Relaxed structures from a DFT study of the reaction H2O → OH* + H* (dissociative adsorption) on Mo(110), with half a layer of O in threefold hollows (2×1)

They can include metastable forms and reference structures, such as a clean host or a free molecule. Learned potentials proposed many of the starting structures, and made any amorphous part.

A slab (H2Mo64O9), relaxed in r2SCAN+rVV10 with the first 32 atoms held:
75
Lattice="10.8912 0 0 -3.6304 10.2683 0 0 0 22.5" pbc="T T F"
Mo 0.908 1.284 6
Mo 3.63 1.284 6
Mo 6.353 1.284 6
Mo 9.076 1.284 6
Mo 0 3.851 6
Mo 2.723 3.851 6
Mo 5.446 3.851 6
Mo 8.168 3.851 6
Mo -0.908 6.418 6
Mo 1.815 6.418 6
Mo 4.538 6.418 6
Mo 7.261 6.418 6
Mo -1.815 8.985 6
Mo 0.908 8.985 6
Mo 3.63 8.985 6
Mo 6.353 8.985 6
Mo 0 0 8.223
Mo 2.723 0 8.223
Mo 5.446 0 8.223
Mo 8.168 0 8.223
Mo -0.908 2.567 8.223
Mo 1.815 2.567 8.223
Mo 4.538 2.567 8.223
Mo 7.261 2.567 8.223
Mo -1.815 5.134 8.223
Mo 0.908 5.134 8.223
Mo 3.63 5.134 8.223
Mo 6.353 5.134 8.223
Mo -2.723 7.701 8.223
Mo 0 7.701 8.223
Mo 2.723 7.701 8.223
Mo 5.446 7.701 8.223
Mo 3.612 1.293 10.426
Mo 9.054 1.301 10.434
Mo 2.709 3.871 10.44
Mo 8.147 3.864 10.43
Mo 1.809 6.424 10.439
Mo 7.243 6.433 10.426
Mo 0.888 8.999 10.426
Mo 6.336 9.008 10.423
Mo 0.903 1.292 10.481
Mo 6.345 1.292 10.487
Mo -0.007 3.858 10.484
Mo 5.429 3.871 10.491
Mo -0.912 6.426 10.48
Mo 4.535 6.43 10.486
Mo -1.822 8.992 10.483
Mo 3.624 8.995 10.481
Mo 5.333 0.076 12.635
Mo 10.777 0.079 12.629
Mo 4.421 2.636 12.622
Mo 9.864 2.646 12.636
Mo 8.948 5.214 12.629
Mo 2.615 7.782 12.61
Mo 8.062 7.782 12.623
Mo 1.818 2.519 12.678
Mo 7.268 2.538 12.703
Mo 0.899 5.098 12.676
Mo 6.366 5.103 12.691
Mo 3.492 5.167 12.728
Mo 0.018 7.667 12.694
Mo 5.467 7.675 12.68
Mo -0.889 10.231 12.697
Mo 4.551 10.241 12.7
O 1.3 0.901 13.812
O 6.74 0.91 13.819
O 0.411 3.472 13.818
O 5.828 3.477 13.825
O -0.511 6.039 13.807
O 5.024 6.092 13.847
O -1.421 8.608 13.811
O 4.028 8.606 13.804
O 2.989 5.083 14.985
H 3.846 5.383 15.334
H 2.772 4.231 15.384

A slab (H2Mo64O9), relaxed in r2SCAN+rVV10 with the first 32 atoms held:
75
Lattice="10.8912 0 0 -3.6304 10.2683 0 0 0 22.5" pbc="T T F"
Mo 0.908 1.284 6
Mo 3.63 1.284 6
Mo 6.353 1.284 6
Mo 9.076 1.284 6
Mo 0 3.851 6
Mo 2.723 3.851 6
Mo 5.446 3.851 6
Mo 8.168 3.851 6
Mo -0.908 6.418 6
Mo 1.815 6.418 6
Mo 4.538 6.418 6
Mo 7.261 6.418 6
Mo -1.815 8.985 6
Mo 0.908 8.985 6
Mo 3.63 8.985 6
Mo 6.353 8.985 6
Mo 0 0 8.223
Mo 2.723 0 8.223
Mo 5.446 0 8.223
Mo 8.168 0 8.223
Mo -0.908 2.567 8.223
Mo 1.815 2.567 8.223
Mo 4.538 2.567 8.223
Mo 7.261 2.567 8.223
Mo -1.815 5.134 8.223
Mo 0.908 5.134 8.223
Mo 3.63 5.134 8.223
Mo 6.353 5.134 8.223
Mo -2.723 7.701 8.223
Mo 0 7.701 8.223
Mo 2.723 7.701 8.223
Mo 5.446 7.701 8.223
Mo 3.611 1.298 10.427
Mo 9.059 1.308 10.423
Mo 2.705 3.86 10.427
Mo 8.147 3.869 10.435
Mo 1.803 6.438 10.439
Mo 7.24 6.431 10.43
Mo 0.904 8.992 10.436
Mo 6.336 9.001 10.426
Mo 0.902 1.291 10.483
Mo 6.348 1.295 10.48
Mo -0.003 3.859 10.483
Mo 5.437 3.859 10.487
Mo -0.915 6.424 10.482
Mo 4.521 6.437 10.492
Mo -1.821 8.993 10.479
Mo 3.628 8.995 10.487
Mo 5.338 0.078 12.609
Mo 10.786 0.083 12.624
Mo 4.428 2.639 12.636
Mo 9.869 2.644 12.629
Mo 3.515 5.202 12.619
Mo 8.958 5.216 12.638
Mo 8.042 7.782 12.63
Mo 1.834 2.531 12.697
Mo 7.275 2.538 12.701
Mo 0.911 5.089 12.681
Mo 6.365 5.104 12.702
Mo -0.012 7.664 12.661
Mo 2.583 7.732 12.74
Mo 5.457 7.674 12.691
Mo -0.887 10.235 12.693
Mo 4.558 10.244 12.679
O 1.306 0.908 13.813
O 6.749 0.903 13.807
O 0.394 3.471 13.81
O 5.833 3.477 13.818
O -0.492 6.049 13.821
O 4.927 6.045 13.815
O -1.411 8.604 13.81
O 4.111 8.665 13.845
O 2.221 7.426 15
H 1.365 7.453 15.443
H 2.821 8.068 15.41

A slab (H2Mo64O9), relaxed in r2SCAN+rVV10 with the first 32 atoms held:
75
Lattice="10.8912 0 0 -3.6304 10.2683 0 0 0 22.5" pbc="T T F"
Mo 0.908 1.284 6
Mo 3.63 1.284 6
Mo 6.353 1.284 6
Mo 9.076 1.284 6
Mo 0 3.851 6
Mo 2.723 3.851 6
Mo 5.446 3.851 6
Mo 8.168 3.851 6
Mo -0.908 6.418 6
Mo 1.815 6.418 6
Mo 4.538 6.418 6
Mo 7.261 6.418 6
Mo -1.815 8.985 6
Mo 0.908 8.985 6
Mo 3.63 8.985 6
Mo 6.353 8.985 6
Mo 0 0 8.223
Mo 2.723 0 8.223
Mo 5.446 0 8.223
Mo 8.168 0 8.223
Mo -0.908 2.567 8.223
Mo 1.815 2.567 8.223
Mo 4.538 2.567 8.223
Mo 7.261 2.567 8.223
Mo -1.815 5.134 8.223
Mo 0.908 5.134 8.223
Mo 3.63 5.134 8.223
Mo 6.353 5.134 8.223
Mo -2.723 7.701 8.223
Mo 0 7.701 8.223
Mo 2.723 7.701 8.223
Mo 5.446 7.701 8.223
Mo 3.615 1.308 10.444
Mo 9.053 1.297 10.43
Mo 2.718 3.856 10.441
Mo 8.152 3.867 10.424
Mo 1.798 6.429 10.429
Mo 7.245 6.445 10.419
Mo 0.887 8.988 10.422
Mo 6.328 9.005 10.433
Mo 0.899 1.291 10.484
Mo 6.34 1.3 10.488
Mo -0.005 3.855 10.483
Mo 5.442 3.861 10.485
Mo -0.914 6.423 10.483
Mo 4.531 6.429 10.481
Mo -1.818 8.995 10.484
Mo 3.62 8.992 10.489
Mo 5.33 0.045 12.592
Mo 10.766 0.081 12.633
Mo 9.858 2.646 12.633
Mo 3.526 5.196 12.624
Mo 8.974 5.22 12.619
Mo 2.613 7.772 12.639
Mo 8.053 7.783 12.627
Mo 1.816 2.527 12.695
Mo 7.27 2.542 12.687
Mo 4.395 2.603 12.748
Mo 0.93 5.099 12.699
Mo 6.378 5.126 12.667
Mo 0.017 7.662 12.696
Mo 5.456 7.681 12.698
Mo -0.901 10.222 12.687
Mo 4.541 10.245 12.712
O 1.302 0.902 13.811
O 6.708 0.915 13.838
O 0.39 3.472 13.811
O 5.942 3.567 13.826
O -0.51 6.041 13.812
O 4.936 6.049 13.802
O -1.424 8.601 13.81
O 4.015 8.615 13.823
O 4.342 1.936 15.012
H 5.24 1.559 15.08
H 4.403 2.773 15.494

A slab (H2Mo64O9), relaxed in r2SCAN+rVV10 with the first 32 atoms held:
75
Lattice="10.8912 0 0 -3.6304 10.2683 0 0 0 22.5" pbc="T T F"
Mo 0.908 1.284 6
Mo 3.63 1.284 6
Mo 6.353 1.284 6
Mo 9.076 1.284 6
Mo 0 3.851 6
Mo 2.723 3.851 6
Mo 5.446 3.851 6
Mo 8.168 3.851 6
Mo -0.908 6.418 6
Mo 1.815 6.418 6
Mo 4.538 6.418 6
Mo 7.261 6.418 6
Mo -1.815 8.985 6
Mo 0.908 8.985 6
Mo 3.63 8.985 6
Mo 6.353 8.985 6
Mo 0 0 8.223
Mo 2.723 0 8.223
Mo 5.446 0 8.223
Mo 8.168 0 8.223
Mo -0.908 2.567 8.223
Mo 1.815 2.567 8.223
Mo 4.538 2.567 8.223
Mo 7.261 2.567 8.223
Mo -1.815 5.134 8.223
Mo 0.908 5.134 8.223
Mo 3.63 5.134 8.223
Mo 6.353 5.134 8.223
Mo -2.723 7.701 8.223
Mo 0 7.701 8.223
Mo 2.723 7.701 8.223
Mo 5.446 7.701 8.223
Mo 3.617 1.303 10.438
Mo 9.054 1.297 10.429
Mo 2.717 3.858 10.438
Mo 8.151 3.866 10.426
Mo 1.795 6.433 10.426
Mo 7.244 6.442 10.423
Mo 0.89 8.995 10.425
Mo 6.332 9.003 10.434
Mo 0.9 1.29 10.483
Mo 6.336 1.304 10.492
Mo -0.005 3.858 10.479
Mo 5.443 3.862 10.486
Mo -0.915 6.426 10.482
Mo 4.532 6.429 10.48
Mo -1.82 8.994 10.48
Mo 3.621 8.993 10.486
Mo 5.327 0.073 12.621
Mo 10.772 0.082 12.635
Mo 9.855 2.647 12.629
Mo 3.523 5.22 12.608
Mo 8.97 5.218 12.624
Mo 2.611 7.778 12.636
Mo 8.054 7.78 12.628
Mo 1.804 2.533 12.671
Mo 7.273 2.538 12.69
Mo 4.401 2.598 12.728
Mo 0.925 5.102 12.692
Mo 6.373 5.106 12.68
Mo 0.019 7.666 12.697
Mo 5.46 7.675 12.699
Mo -0.905 10.221 12.677
Mo 4.544 10.241 12.701
O 1.323 0.908 13.819
O 6.738 0.911 13.825
O 0.396 3.474 13.804
O 5.926 3.523 13.847
O -0.51 6.044 13.812
O 4.937 6.04 13.803
O -1.423 8.604 13.812
O 4.019 8.612 13.818
O 3.876 2.522 14.981
H 3.596 1.689 15.381
H 4.73 2.785 15.363

A slab (H2Mo64O9), relaxed in r2SCAN+rVV10 with the first 32 atoms held:
75
Lattice="10.8912 0 0 -3.6304 10.2683 0 0 0 22.5" pbc="T T F"
Mo 0.908 1.284 6
Mo 3.63 1.284 6
Mo 6.353 1.284 6
Mo 9.076 1.284 6
Mo 0 3.851 6
Mo 2.723 3.851 6
Mo 5.446 3.851 6
Mo 8.168 3.851 6
Mo -0.908 6.418 6
Mo 1.815 6.418 6
Mo 4.538 6.418 6
Mo 7.261 6.418 6
Mo -1.815 8.985 6
Mo 0.908 8.985 6
Mo 3.63 8.985 6
Mo 6.353 8.985 6
Mo 0 0 8.223
Mo 2.723 0 8.223
Mo 5.446 0 8.223
Mo 8.168 0 8.223
Mo -0.908 2.567 8.223
Mo 1.815 2.567 8.223
Mo 4.538 2.567 8.223
Mo 7.261 2.567 8.223
Mo -1.815 5.134 8.223
Mo 0.908 5.134 8.223
Mo 3.63 5.134 8.223
Mo 6.353 5.134 8.223
Mo -2.723 7.701 8.223
Mo 0 7.701 8.223
Mo 2.723 7.701 8.223
Mo 5.446 7.701 8.223
Mo 3.621 1.303 10.443
Mo 9.059 1.298 10.42
Mo 2.7 3.863 10.442
Mo 8.155 3.863 10.419
Mo 7.24 6.434 10.424
Mo 0.889 8.999 10.425
Mo 6.33 9.004 10.43
Mo 0.895 1.288 10.476
Mo 6.348 1.293 10.484
Mo -0.013 3.85 10.462
Mo 5.443 3.855 10.483
Mo -0.915 6.426 10.475
Mo 1.802 6.433 10.45
Mo 4.521 6.432 10.503
Mo -1.825 8.998 10.477
Mo 3.624 9.001 10.481
Mo 5.344 0.035 12.636
Mo 10.776 0.107 12.628
Mo 9.891 2.682 12.615
Mo 8.975 5.233 12.614
Mo 8.034 7.784 12.635
Mo 7.287 2.529 12.685
Mo 1.798 2.558 12.695
Mo 4.447 2.674 12.668
Mo 0.876 5.142 12.699
Mo 6.378 5.106 12.678
Mo 3.558 5.172 12.664
Mo -0.046 7.721 12.667
Mo 5.446 7.655 12.693
Mo 2.556 7.81 12.678
Mo 4.552 10.224 12.694
Mo -0.9 10.265 12.697
O 1.288 0.907 13.82
O 6.733 0.901 13.802
O 0.402 3.484 13.842
H 3.234 3.458 13.83
O 5.926 3.472 13.826
O 5.023 6.035 13.844
O -0.537 6.1 13.808
O -1.46 8.645 13.808
O 4.06 8.621 13.836
O 2.342 6.118 14.094
H 2.586 6.088 15.03

A slab (H2Mo64O9), relaxed in r2SCAN+rVV10 with the first 32 atoms held:
75
Lattice="10.8912 0 0 -3.6304 10.2683 0 0 0 22.5" pbc="T T F"
Mo 0.908 1.284 6
Mo 3.63 1.284 6
Mo 6.353 1.284 6
Mo 9.076 1.284 6
Mo 0 3.851 6
Mo 2.723 3.851 6
Mo 5.446 3.851 6
Mo 8.168 3.851 6
Mo -0.908 6.418 6
Mo 1.815 6.418 6
Mo 4.538 6.418 6
Mo 7.261 6.418 6
Mo -1.815 8.985 6
Mo 0.908 8.985 6
Mo 3.63 8.985 6
Mo 6.353 8.985 6
Mo 0 0 8.223
Mo 2.723 0 8.223
Mo 5.446 0 8.223
Mo 8.168 0 8.223
Mo -0.908 2.567 8.223
Mo 1.815 2.567 8.223
Mo 4.538 2.567 8.223
Mo 7.261 2.567 8.223
Mo -1.815 5.134 8.223
Mo 0.908 5.134 8.223
Mo 3.63 5.134 8.223
Mo 6.353 5.134 8.223
Mo -2.723 7.701 8.223
Mo 0 7.701 8.223
Mo 2.723 7.701 8.223
Mo 5.446 7.701 8.223
Mo 3.608 1.297 10.438
Mo 9.062 1.298 10.417
Mo 8.152 3.863 10.42
Mo 1.798 6.434 10.429
Mo 7.24 6.436 10.43
Mo 0.893 9.005 10.432
Mo 6.332 9.001 10.424
Mo 0.892 1.28 10.465
Mo 6.35 1.289 10.481
Mo -0.005 3.854 10.47
Mo 2.717 3.866 10.459
Mo 5.425 3.865 10.507
Mo -0.92 6.431 10.473
Mo 4.533 6.43 10.485
Mo -1.825 8.992 10.482
Mo 3.631 8.994 10.481
Mo 5.34 0.113 12.643
Mo 10.795 0.111 12.62
Mo 9.896 2.676 12.611
Mo 8.945 5.221 12.627
Mo 2.607 7.763 12.634
Mo 8.047 7.79 12.637
Mo 7.292 2.537 12.68
Mo 1.802 2.569 12.707
Mo 4.482 2.583 12.667
Mo 0.836 5.143 12.659
Mo 6.355 5.097 12.688
Mo 3.472 5.23 12.714
Mo -0.004 7.709 12.687
Mo 5.455 7.658 12.688
Mo 4.563 10.226 12.69
Mo -0.907 10.26 12.694
O 1.318 0.908 13.837
O 6.779 0.902 13.815
O 0.383 3.506 13.824
O 5.925 3.457 13.833
O -0.553 6.088 13.809
H 2.286 6.131 13.809
O -1.44 8.634 13.808
O 4.03 8.613 13.809
O 5.017 6.049 13.851
O 3.269 3.494 14.102
H 3.471 3.465 15.047

A slab (H2Mo64O9), relaxed in r2SCAN+rVV10 with the first 32 atoms held:
75
Lattice="10.8912 0 0 -3.6304 10.2683 0 0 0 22.5" pbc="T T F"
Mo 0.908 1.284 6
Mo 3.63 1.284 6
Mo 6.353 1.284 6
Mo 9.076 1.284 6
Mo 0 3.851 6
Mo 2.723 3.851 6
Mo 5.446 3.851 6
Mo 8.168 3.851 6
Mo -0.908 6.418 6
Mo 1.815 6.418 6
Mo 4.538 6.418 6
Mo 7.261 6.418 6
Mo -1.815 8.985 6
Mo 0.908 8.985 6
Mo 3.63 8.985 6
Mo 6.353 8.985 6
Mo 0 0 8.223
Mo 2.723 0 8.223
Mo 5.446 0 8.223
Mo 8.168 0 8.223
Mo -0.908 2.567 8.223
Mo 1.815 2.567 8.223
Mo 4.538 2.567 8.223
Mo 7.261 2.567 8.223
Mo -1.815 5.134 8.223
Mo 0.908 5.134 8.223
Mo 3.63 5.134 8.223
Mo 6.353 5.134 8.223
Mo -2.723 7.701 8.223
Mo 0 7.701 8.223
Mo 2.723 7.701 8.223
Mo 5.446 7.701 8.223
Mo 3.606 1.306 10.448
Mo 9.056 1.298 10.419
Mo 8.157 3.864 10.423
Mo 1.794 6.433 10.424
Mo 7.244 6.439 10.425
Mo 0.891 9.001 10.426
Mo 6.326 8.993 10.426
Mo 0.885 1.279 10.465
Mo 6.342 1.3 10.486
Mo 0 3.848 10.476
Mo 2.719 3.849 10.46
Mo 5.442 3.862 10.497
Mo -0.917 6.428 10.474
Mo 4.531 6.42 10.482
Mo -1.82 8.99 10.479
Mo 3.625 8.992 10.483
Mo 5.338 0.099 12.629
Mo 10.784 0.111 12.612
Mo 9.898 2.67 12.621
Mo 8.973 5.224 12.616
Mo 3.543 5.252 12.623
Mo 2.608 7.789 12.637
Mo 8.053 7.78 12.631
Mo 7.273 2.55 12.688
Mo 1.83 2.567 12.746
Mo 4.45 2.585 12.736
Mo 0.889 5.116 12.683
Mo 6.371 5.103 12.681
Mo 0.008 7.694 12.685
Mo 5.47 7.683 12.692
Mo -0.919 10.236 12.682
Mo 4.549 10.238 12.692
O 1.291 0.866 13.819
O 6.761 0.915 13.813
O 0.376 3.49 13.842
O 5.916 3.504 13.85
O 4.997 6.047 13.818
O -0.521 6.072 13.806
H 2.318 6.074 13.775
O -1.43 8.615 13.803
O 4.042 8.621 13.817
O 3.217 2.796 14.367
H 3.207 3.535 14.989

A slab (H2Mo64O9), relaxed in r2SCAN+rVV10 with the first 32 atoms held:
75
Lattice="10.8912 0 0 -3.6304 10.2683 0 0 0 22.5" pbc="T T F"
Mo 0.908 1.284 6
Mo 3.63 1.284 6
Mo 6.353 1.284 6
Mo 9.076 1.284 6
Mo 0 3.851 6
Mo 2.723 3.851 6
Mo 5.446 3.851 6
Mo 8.168 3.851 6
Mo -0.908 6.418 6
Mo 1.815 6.418 6
Mo 4.538 6.418 6
Mo 7.261 6.418 6
Mo -1.815 8.985 6
Mo 0.908 8.985 6
Mo 3.63 8.985 6
Mo 6.353 8.985 6
Mo 0 0 8.223
Mo 2.723 0 8.223
Mo 5.446 0 8.223
Mo 8.168 0 8.223
Mo -0.908 2.567 8.223
Mo 1.815 2.567 8.223
Mo 4.538 2.567 8.223
Mo 7.261 2.567 8.223
Mo -1.815 5.134 8.223
Mo 0.908 5.134 8.223
Mo 3.63 5.134 8.223
Mo 6.353 5.134 8.223
Mo -2.723 7.701 8.223
Mo 0 7.701 8.223
Mo 2.723 7.701 8.223
Mo 5.446 7.701 8.223
Mo 3.61 1.297 10.423
Mo 9.06 1.305 10.437
Mo 2.709 3.868 10.427
Mo 8.145 3.852 10.426
Mo 1.797 6.432 10.436
Mo 0.887 9.012 10.419
Mo 6.333 9.003 10.433
Mo 0.899 1.293 10.485
Mo 6.343 1.293 10.483
Mo 0 3.856 10.475
Mo 5.425 3.855 10.461
Mo -0.924 6.434 10.5
Mo 4.531 6.417 10.481
Mo 7.251 6.43 10.454
Mo -1.831 9 10.478
Mo 3.618 9 10.483
Mo 10.783 0.045 12.64
Mo 5.327 0.088 12.644
Mo 4.43 2.673 12.609
Mo 9.884 2.707 12.638
Mo 9.001 5.151 12.637
Mo 2.564 7.818 12.64
Mo 1.834 2.542 12.694
Mo 7.265 2.552 12.694
Mo 0.92 5.104 12.692
Mo 6.363 5.141 12.724
Mo 3.555 5.226 12.654
Mo -0.022 7.705 12.665
Mo 5.378 7.73 12.655
Mo 7.985 7.789 12.695
Mo -0.911 10.232 12.685
Mo 4.536 10.263 12.695
O 1.285 0.914 13.798
O 6.719 0.931 13.809
O 0.439 3.46 13.845
O 5.852 3.483 13.817
H 2.31 6.083 13.768
O 4.963 6.095 13.821
O -1.368 8.633 13.84
O 4.016 8.655 13.826
O 7.763 6.104 13.873
O -0.427 6.044 13.997
H -0.531 6.068 14.957
